Relaxed structures: F-43m AlSb(110) on P3121 BaZnO2(10-10)

3 cells of AlSb(110) on 2 of BaZnO2(10-10), with [001] along [1-210]; the film is strained by +2.5% and −4.9% in the plane and +1.6% along its normal. The learned potential PET-MAD placed the film on the substrate, for up to three pairs of terminations. DFT then relaxed up to 6 Å on each side of the interface, with the rest of the substrate held and the rest of the film rigid, and the same atoms of each slab alone.

The interface (33 Al, 24 Ba, 48 O, 33 Sb and 24 Zn atoms), relaxed in r2SCAN+rVV10:
162
Lattice="5.8628 0 0 0 13.4023 0 0 0 57.6" pbc="T T F"
Ba 0.861 4.152 7.263
O 4.23 4.737 7.302
Ba 0.861 10.853 7.263
O 4.23 11.438 7.302
O 5.412 1.936 7.962
O 5.412 8.637 7.962
Zn 1.092 1.004 8.232
Zn 1.092 7.705 8.232
Zn 4.059 3.288 8.535
Zn 4.059 9.989 8.535
O 2.418 2.29 8.72
O 2.418 8.991 8.72
Ba 3.96 6.571 8.93
Ba 3.96 13.272 8.93
O 1.3 6.035 9.041
O 1.3 12.736 9.041
O 4.948 4.135 10.177
O 4.948 10.836 10.177
Zn 0.445 5.524 10.731
Zn 0.445 12.225 10.731
Ba 0.842 2.341 10.869
Ba 0.842 9.042 10.869
O 5.129 0.277 11.423
O 5.129 6.978 11.423
O 1.328 4.746 12.276
O 1.328 11.447 12.276
Ba 3.945 4.467 12.518
Ba 3.945 11.169 12.518
Zn 4.147 1.117 12.868
O 2.423 1.955 12.908
Zn 4.147 7.818 12.868
O 2.423 8.656 12.908
O 5.354 2.512 13.694
Zn 1.215 3.351 13.735
O 5.354 9.213 13.694
Zn 1.215 10.052 13.735
Ba 1.014 0 14.084
Ba 1.014 6.701 14.084
O 4.259 6.423 14.327
O 4.259 13.124 14.327
O 2.112 4.189 15.208
O 2.112 10.89 15.208
Ba 3.836 2.234 15.84
Zn 3.432 5.584 15.84
Ba 3.836 8.935 15.84
Zn 3.432 12.286 15.84
O 2.112 0.278 16.472
O 2.112 6.979 16.472
O 4.259 4.746 17.353
O 4.259 11.447 17.353
Ba 1.014 4.467 17.596
Ba 1.014 11.169 17.596
Zn 1.215 1.117 17.945
Zn 1.215 7.818 17.945
O 5.354 1.955 17.986
O 5.354 8.656 17.986
O 2.423 2.512 18.772
Zn 4.147 3.351 18.812
O 2.423 9.213 18.772
Zn 4.147 10.052 18.812
Ba 3.945 0 19.162
Ba 3.945 6.701 19.162
O 1.328 6.423 19.404
O 1.328 13.124 19.404
O 5.044 4.189 20.285
O 5.044 10.89 20.285
Ba 0.904 2.234 20.917
Zn 0.501 5.584 20.917
Ba 0.904 8.935 20.917
Zn 0.501 12.286 20.917
O 5.015 0.387 21.516
O 5.038 6.927 21.546
O 1.298 11.501 22.443
O 1.261 4.777 22.533
Ba 3.881 4.585 22.639
Ba 3.965 11.239 22.674
Zn 4.132 7.821 22.972
O 2.439 8.655 22.972
Zn 4.183 1.169 23.07
O 2.371 2.016 23.294
O 5.484 9.167 23.691
Zn 1.027 3.302 23.772
O 5.147 2.711 23.902
Zn 1.327 10.046 23.885
Ba 0.955 6.763 24.35
O 4.362 13.201 24.442
O 3.999 6.463 24.468
Ba 1.079 13.231 24.463
O 2.552 10.963 25.049
Ba 4.037 9.084 25.812
Ba 3.469 2.346 25.929
Zn 3.813 12.225 26.047
O 2.099 4.62 26.237
Zn 3.394 6.094 26.31
O 2.061 7.772 26.512
O 2.521 0.099 26.698
Al 1.244 4.428 27.782
Sb 5.788 11.143 27.775
Al 1.179 8.447 27.855
Sb 0.078 2.066 28.036
Sb 5.339 6.4 28.029
Al 1.538 13.293 28.105
Al 4.335 2.151 30.144
Sb 2.713 4.314 30.09
Sb 2.712 8.816 30.067
Al 4.34 10.994 30.059
Al 4.109 6.54 30.331
Sb 2.953 13.248 30.287
Sb 5.721 11.003 32.347
Sb 5.733 2.083 32.395
Al 1.319 4.297 32.358
Sb 5.753 6.563 32.398
Al 1.333 8.809 32.36
Al 1.328 13.242 32.379
Al 4.255 2.084 34.582
Sb 2.799 4.317 34.582
Al 4.255 6.551 34.582
Sb 2.799 8.785 34.582
Al 4.255 11.019 34.582
Sb 2.799 13.252 34.582
Sb 5.731 2.084 36.796
Al 1.323 4.318 36.796
Sb 5.731 6.551 36.796
Al 1.323 8.785 36.796
Sb 5.731 11.019 36.796
Al 1.323 13.252 36.796
Al 4.255 2.084 39.01
Sb 2.799 4.317 39.009
Al 4.255 6.551 39.01
Sb 2.799 8.785 39.009
Al 4.255 11.019 39.01
Sb 2.799 13.252 39.009
Sb 5.731 2.084 41.223
Al 1.323 4.318 41.223
Sb 5.731 6.551 41.223
Al 1.323 8.785 41.223
Sb 5.731 11.019 41.223
Al 1.323 13.252 41.223
Al 4.255 2.084 43.437
Sb 2.799 4.317 43.437
Al 4.255 6.551 43.437
Sb 2.799 8.785 43.437
Al 4.255 11.019 43.437
Sb 2.799 13.252 43.437
Al 1.301 4.324 45.621
Al 1.301 8.791 45.621
Al 1.301 13.259 45.621
Sb 5.701 2.091 45.675
Sb 5.701 6.558 45.675
Sb 5.701 11.025 45.675
Sb 2.809 4.329 47.813
Sb 2.809 8.797 47.813
Sb 2.809 13.264 47.813
Al 4.281 2.096 47.966
Al 4.281 6.563 47.966
Al 4.281 11.031 47.966
Al 0.841 4.327 49.555
Al 0.841 8.795 49.555
Al 0.841 13.262 49.555
Sb 5.5 2.093 50.343
Sb 5.5 6.561 50.343
Sb 5.5 11.028 50.343

The strained slab of F-43m AlSb(110) alone (33 Al and 33 Sb atoms), relaxed in r2SCAN+rVV10:
66
Lattice="5.8628 0 0 0 13.4023 0 0 0 35.84" pbc="T T F"
Sb 5.491 2.092 6.573
Sb 5.492 6.56 6.573
Sb 5.491 11.027 6.573
Al 0.845 4.326 7.357
Al 0.845 8.793 7.357
Al 0.845 13.261 7.357
Al 4.285 2.091 8.967
Al 4.285 6.559 8.966
Al 4.285 11.026 8.967
Sb 2.808 4.325 9.107
Sb 2.808 8.792 9.107
Sb 2.808 13.26 9.107
Sb 5.701 2.09 11.251
Al 1.305 4.324 11.308
Sb 5.7 6.558 11.251
Al 1.305 8.791 11.308
Sb 5.701 11.025 11.251
Al 1.305 13.259 11.308
Al 4.253 2.088 13.492
Sb 2.798 4.322 13.492
Al 4.253 6.556 13.492
Sb 2.798 8.79 13.492
Al 4.253 11.023 13.492
Sb 2.798 13.257 13.492
Sb 5.729 2.088 15.706
Al 1.322 4.322 15.706
Sb 5.729 6.556 15.706
Al 1.322 8.79 15.706
Sb 5.729 11.023 15.706
Al 1.322 13.257 15.706
Al 4.253 2.088 17.919
Sb 2.798 4.322 17.919
Al 4.253 6.556 17.919
Sb 2.798 8.79 17.919
Al 4.253 11.023 17.919
Sb 2.798 13.257 17.919
Sb 5.729 2.088 20.133
Al 1.322 4.322 20.133
Sb 5.729 6.556 20.133
Al 1.322 8.79 20.133
Sb 5.729 11.023 20.133
Al 1.322 13.257 20.133
Al 4.253 2.088 22.347
Sb 2.798 4.322 22.347
Al 4.253 6.556 22.347
Sb 2.798 8.79 22.347
Al 4.253 11.023 22.347
Sb 2.798 13.257 22.347
Al 1.3 4.328 24.531
Al 1.3 8.796 24.531
Al 1.3 13.263 24.531
Sb 5.7 2.095 24.585
Sb 5.7 6.563 24.585
Sb 5.7 11.03 24.585
Sb 2.807 4.334 26.723
Sb 2.807 8.801 26.723
Sb 2.807 13.269 26.723
Al 4.28 2.101 26.876
Al 4.28 6.568 26.876
Al 4.28 11.036 26.876
Al 0.839 4.332 28.465
Al 0.839 8.8 28.465
Al 0.839 13.267 28.465
Sb 5.499 2.098 29.253
Sb 5.499 6.565 29.253
Sb 5.499 11.033 29.253

The interface (33 Al, 24 Ba, 48 O, 33 Sb and 24 Zn atoms), relaxed in r2SCAN+rVV10:
162
Lattice="5.8628 0 0 0 13.4023 0 0 0 57.6" pbc="T T F"
Ba 0.974 6.277 6.746
Ba 0.974 12.978 6.746
O 4.53 0.009 7.229
O 4.53 6.71 7.229
O 2.1 4.282 7.73
O 2.1 10.984 7.73
Zn 3.482 5.579 8.33
Zn 3.482 12.28 8.33
Ba 3.741 2.219 8.372
Ba 3.741 8.92 8.372
O 2.033 0.324 8.948
O 2.033 7.025 8.948
O 4.239 4.763 9.912
O 4.239 11.465 9.912
Ba 1.034 4.463 10.129
Ba 1.034 11.164 10.129
Zn 1.183 1.115 10.469
O 5.344 1.979 10.493
Zn 1.183 7.816 10.469
O 5.344 8.681 10.493
O 2.438 2.486 11.266
Zn 4.152 3.363 11.328
O 2.438 9.187 11.266
Zn 4.152 10.064 11.328
Ba 3.942 0.011 11.689
Ba 3.942 6.713 11.689
O 1.313 6.441 11.938
O 1.313 13.142 11.938
O 5.044 4.189 12.811
O 5.044 10.89 12.811
Ba 0.904 2.234 13.444
Zn 0.501 5.584 13.444
Ba 0.904 8.935 13.444
Zn 0.501 12.286 13.444
O 5.044 0.278 14.076
O 5.044 6.979 14.076
O 1.328 4.746 14.957
O 1.328 11.447 14.957
Ba 3.945 4.467 15.199
Ba 3.945 11.169 15.199
Zn 4.147 1.117 15.548
Zn 4.147 7.818 15.548
O 2.423 1.955 15.589
O 2.423 8.656 15.589
O 5.354 2.512 16.375
Zn 1.215 3.351 16.416
O 5.354 9.213 16.375
Zn 1.215 10.052 16.416
Ba 1.014 0 16.765
Ba 1.014 6.701 16.765
O 4.259 6.423 17.008
O 4.259 13.124 17.008
O 2.112 4.189 17.889
O 2.112 10.89 17.889
Ba 3.836 2.234 18.521
Zn 3.432 5.584 18.521
Ba 3.836 8.935 18.521
Zn 3.432 12.286 18.521
O 2.112 0.278 19.153
O 2.112 6.979 19.153
O 4.259 4.746 20.034
O 4.259 11.447 20.034
Ba 1.014 4.467 20.276
Ba 1.014 11.169 20.276
Zn 1.215 1.117 20.626
Zn 1.215 7.818 20.626
O 5.354 1.955 20.666
O 5.354 8.656 20.666
O 2.423 2.534 21.36
O 2.45 9.169 21.446
Zn 4.135 3.371 21.5
Zn 4.156 10.044 21.49
Ba 3.962 0.006 21.762
Ba 3.968 6.71 21.885
O 1.381 13.149 22.029
O 1.281 6.379 22.266
O 5.178 10.902 22.842
O 4.851 4.269 23.029
Ba 0.91 2.26 23.474
Zn 0.623 12.354 23.565
Ba 1.025 8.913 23.663
Zn 0.401 5.531 23.82
O 5.058 0.281 24.1
O 4.976 6.971 24.453
O 1.434 11.347 24.895
Ba 4.063 11.335 25.087
O 2.727 2.18 25.289
O 0.928 4.317 25.264
Ba 3.611 4.702 25.326
Zn 4.302 1.274 25.487
O 2.799 9.107 25.53
Zn 4.35 8.087 25.831
Zn 1.542 10.302 26.538
Zn 1.3 2.809 26.559
O 5.598 9.501 26.783
O 5.644 1.527 26.898
Al 4.795 0.952 28.326
Sb 3.124 7.373 28.265
Al 4.766 9.603 28.337
Sb 3.22 11.87 28.331
Sb 3.042 2.982 28.571
Al 4.282 5.232 29.153
Sb 0.299 0.638 30.624
Al 1.859 7.435 30.63
Sb 0.376 9.644 30.59
Al 1.883 11.865 30.608
Al 1.735 2.86 30.84
Sb 0.413 5.171 30.815
Al 4.751 0.653 32.887
Sb 3.322 2.91 32.945
Sb 3.288 7.431 32.886
Al 4.796 9.642 32.851
Sb 3.276 11.845 32.885
Al 4.712 5.192 32.958
Sb 0.363 0.692 35.113
Al 1.819 2.926 35.113
Sb 0.363 5.16 35.113
Al 1.819 7.393 35.113
Sb 0.363 9.627 35.113
Al 1.819 11.861 35.113
Al 4.75 0.692 37.327
Sb 3.295 2.926 37.327
Al 4.75 5.16 37.327
Sb 3.295 7.393 37.327
Al 4.75 9.627 37.327
Sb 3.295 11.861 37.327
Sb 0.363 0.692 39.541
Al 1.819 2.926 39.541
Sb 0.363 5.16 39.541
Al 1.819 7.393 39.541
Sb 0.363 9.627 39.541
Al 1.819 11.861 39.541
Al 4.75 0.692 41.755
Sb 3.295 2.926 41.754
Al 4.75 5.16 41.755
Sb 3.295 7.393 41.754
Al 4.75 9.627 41.755
Sb 3.295 11.861 41.754
Sb 0.363 0.692 43.968
Al 1.819 2.926 43.968
Sb 0.363 5.16 43.968
Al 1.819 7.393 43.968
Sb 0.363 9.627 43.968
Al 1.819 11.861 43.968
Al 4.728 0.698 46.152
Sb 3.265 2.933 46.207
Al 4.728 5.166 46.152
Sb 3.265 7.4 46.207
Al 4.728 9.633 46.152
Sb 3.265 11.867 46.207
Sb 0.373 0.704 48.344
Sb 0.373 5.171 48.344
Sb 0.373 9.639 48.344
Al 1.845 2.938 48.497
Al 1.845 7.405 48.497
Al 1.845 11.873 48.497
Al 4.268 0.702 50.087
Al 4.268 5.17 50.087
Al 4.268 9.637 50.087
Sb 3.065 2.935 50.874
Sb 3.065 7.403 50.874
Sb 3.065 11.87 50.874

The interface (33 Al, 24 Ba, 48 O, 33 Sb and 24 Zn atoms), relaxed in r2SCAN+rVV10:
162
Lattice="5.8628 0 0 0 13.4023 0 0 0 57.6" pbc="T T F"
O 5.218 1.656 6.743
O 5.218 8.357 6.743
Zn 1.134 1.402 7.019
Zn 1.134 8.104 7.019
O 2.515 2.436 7.721
Zn 4.291 2.989 7.675
O 2.515 9.137 7.721
Zn 4.291 9.69 7.675
Ba 3.896 6.457 7.841
Ba 3.896 13.158 7.841
O 1.398 6.549 8.234
O 1.398 13.25 8.234
O 4.978 4.204 8.932
O 4.978 10.905 8.932
Zn 0.502 5.571 9.572
Zn 0.502 12.272 9.572
Ba 0.913 2.254 9.78
Ba 0.913 8.955 9.78
O 4.96 0.233 10.263
O 4.96 6.934 10.263
O 1.249 4.733 11.158
O 1.249 11.434 11.158
Ba 3.94 4.493 11.385
Ba 3.94 11.194 11.385
Zn 4.146 1.11 11.758
O 2.423 1.955 11.821
Zn 4.146 7.811 11.758
O 2.423 8.656 11.821
O 5.354 2.512 12.607
Zn 1.215 3.351 12.648
O 5.354 9.213 12.607
Zn 1.215 10.052 12.648
Ba 1.014 0 12.997
Ba 1.014 6.701 12.997
O 4.259 6.423 13.239
O 4.259 13.124 13.239
O 2.112 4.189 14.12
O 2.112 10.89 14.12
Ba 3.836 2.234 14.753
Zn 3.432 5.584 14.753
Ba 3.836 8.935 14.753
Zn 3.432 12.286 14.753
O 2.112 0.278 15.385
O 2.112 6.979 15.385
O 4.259 4.746 16.266
O 4.259 11.447 16.266
Ba 1.014 4.467 16.508
Ba 1.014 11.169 16.508
Zn 1.215 1.117 16.857
O 5.354 1.955 16.898
Zn 1.215 7.818 16.857
O 5.354 8.656 16.898
O 2.423 2.512 17.684
Zn 4.147 3.351 17.725
O 2.423 9.213 17.684
Zn 4.147 10.052 17.725
Ba 3.945 0 18.074
Ba 3.945 6.701 18.074
O 1.328 6.423 18.317
O 1.328 13.124 18.317
O 5.044 4.189 19.198
O 5.044 10.89 19.198
Ba 0.904 2.234 19.83
Zn 0.501 5.584 19.83
Ba 0.904 8.935 19.83
Zn 0.501 12.286 19.83
O 5.044 0.278 20.462
O 5.044 6.979 20.462
O 1.333 4.669 21.292
O 1.325 11.293 21.276
Ba 3.98 4.405 21.611
Ba 3.986 11.074 21.631
O 2.501 1.995 21.855
Zn 4.168 1.098 21.976
Zn 4.234 7.781 22.056
O 2.524 8.684 22.092
Ba 1.034 0.036 22.805
O 5.388 2.482 22.794
Zn 1.259 3.291 22.792
O 5.385 9.181 22.939
Zn 1.236 10.05 22.891
Ba 1.092 6.682 22.991
O 4.359 13.044 23.357
O 4.431 6.314 23.461
O 2.245 4.072 24.225
O 2.156 10.911 24.395
Zn 3.278 12.478 24.831
Zn 3.462 5.514 24.911
O 1.909 0.507 25.014
Ba 3.833 2.101 25.058
Ba 3.552 8.818 25.113
O 2.092 6.846 25.273
Ba 0.841 4.788 26.261
Ba 0.68 12.372 26.385
O 4.179 4.475 26.523
O 4.171 12.989 26.57
Al 3.713 4.302 28.234
Al 3.671 13.154 28.247
Sb 2.201 2.019 28.297
Sb 2.542 10.688 28.488
Sb 2.342 6.597 28.566
Al 3.754 8.584 29.313
Sb 5.34 4.174 30.489
Sb 5.37 13.163 30.452
Al 1.016 1.985 30.628
Al 1.059 10.973 30.682
Al 1.054 6.305 30.827
Sb 5.655 8.646 30.994
Al 4.01 4.146 32.836
Al 4.025 13.155 32.816
Sb 2.489 1.949 32.861
Sb 2.517 10.96 32.903
Sb 2.564 6.371 32.973
Al 3.9 8.681 32.977
Al 1.039 1.957 35.106
Sb 5.446 4.191 35.106
Al 1.039 6.425 35.106
Sb 5.446 8.658 35.106
Al 1.039 10.892 35.106
Sb 5.446 13.126 35.106
Sb 2.515 1.957 37.32
Al 3.97 4.191 37.32
Sb 2.515 6.425 37.32
Al 3.97 8.658 37.32
Sb 2.515 10.892 37.32
Al 3.97 13.126 37.32
Al 1.039 1.957 39.534
Sb 5.446 4.191 39.534
Al 1.039 6.425 39.534
Sb 5.446 8.658 39.534
Al 1.039 10.892 39.534
Sb 5.446 13.126 39.534
Sb 2.515 1.957 41.748
Al 3.97 4.191 41.748
Sb 2.515 6.425 41.748
Al 3.97 8.658 41.748
Sb 2.515 10.892 41.748
Al 3.97 13.126 41.748
Al 1.039 1.957 43.962
Sb 5.446 4.191 43.962
Al 1.039 6.425 43.962
Sb 5.446 8.658 43.962
Al 1.039 10.892 43.962
Sb 5.446 13.126 43.962
Al 3.949 4.197 46.146
Al 3.949 8.665 46.146
Al 3.949 13.132 46.146
Sb 2.486 1.964 46.2
Sb 2.486 6.431 46.2
Sb 2.486 10.899 46.2
Sb 5.456 4.203 48.337
Sb 5.456 8.67 48.337
Sb 5.456 13.138 48.337
Al 1.066 1.969 48.49
Al 1.066 6.437 48.49
Al 1.066 10.904 48.49
Al 3.488 4.201 50.08
Al 3.488 8.668 50.08
Al 3.488 13.136 50.08
Sb 2.285 1.967 50.868
Sb 2.285 6.434 50.868
Sb 2.285 10.902 50.868
